Relaxed crystal structures

Zr3TiO (Pm-3m), relaxed in r2SCAN:
{"group": "Pm-3m", "cell": {"a": 4.476}, "sites": [["Zr", "3c", 0, 0.5, 0.5], ["Ti", "1a", 0, 0, 0], ["O", "1b", 0.5, 0.5, 0.5]]}

Zr3GeO (Cmcm), relaxed in r2SCAN:
{"group": "Cmcm", "cell": {"a": 3.544, "b": 11.077, "c": 8.553}, "sites": [["Zr", "4c", 0, 0.0577, 0.25], ["Zr", "8f", 0, 0.3637, 0.0536], ["Ge", "4c", 0, 0.7462, 0.25], ["O", "4a", 0, 0, 0]]}

Zr2MoSi2 (P4/mbm), relaxed in r2SCAN:
{"group": "P4/mbm", "cell": {"a": 6.714, "c": 3.796}, "sites": [["Zr", "4g", 0.175, 0.675, 0], ["Mo", "2b", 0, 0, 0.5], ["Si", "4h", 0.3726, 0.8726, 0.5]]}

Zr2WSi2 (P4/mbm), relaxed in r2SCAN:
{"group": "P4/mbm", "cell": {"a": 6.699, "c": 3.794}, "sites": [["Zr", "4g", 0.1748, 0.6748, 0], ["W", "2b", 0, 0, 0.5], ["Si", "4h", 0.372, 0.872, 0.5]]}

Zr8C4O3 (C2/m), relaxed in r2SCAN:
{"group": "C2/m", "cell": {"a": 9.28, "b": 9.328, "c": 6.559, "beta": 134.75}, "sites": [["Zr", "4g", 0, 0.2428, 0], ["Zr", "4h", 0, 0.2594, 0.5], ["Zr", "4i", 0.2472, 0, 0.0016], ["Zr", "4i", 0.2476, 0, 0.4841], ["C", "2a", 0, 0, 0], ["C", "2d", 0, 0.5, 0.5], ["C", "4e", 0.25, 0.25, 0], ["O", "2c", 0, 0, 0.5], ["O", "4f", 0.25, 0.25, 0.5]]}

ScZr4N5 (I4/m), relaxed in r2SCAN:
{"group": "I4/m", "cell": {"a": 7.218, "c": 4.571}, "sites": [["Sc", "2a", 0, 0, 0], ["Zr", "8h", 0.2009, 0.3976, 0], ["N", "2b", 0, 0, 0.5], ["N", "8h", 0.0977, 0.7024, 0]]}

Zr8C4O3 (R-3m), relaxed in r2SCAN:
{"group": "R-3m", "cell": {"a": 6.567, "c": 16.255}, "sites": [["Zr", "6c", 0, 0, 0.2426], ["Zr", "18h", 0.5067, 0.4933, 0.2495], ["C", "3a", 0, 0, 0], ["C", "9d", 0.5, 0, 0.5], ["O", "9e", 0.5, 0, 0]]}
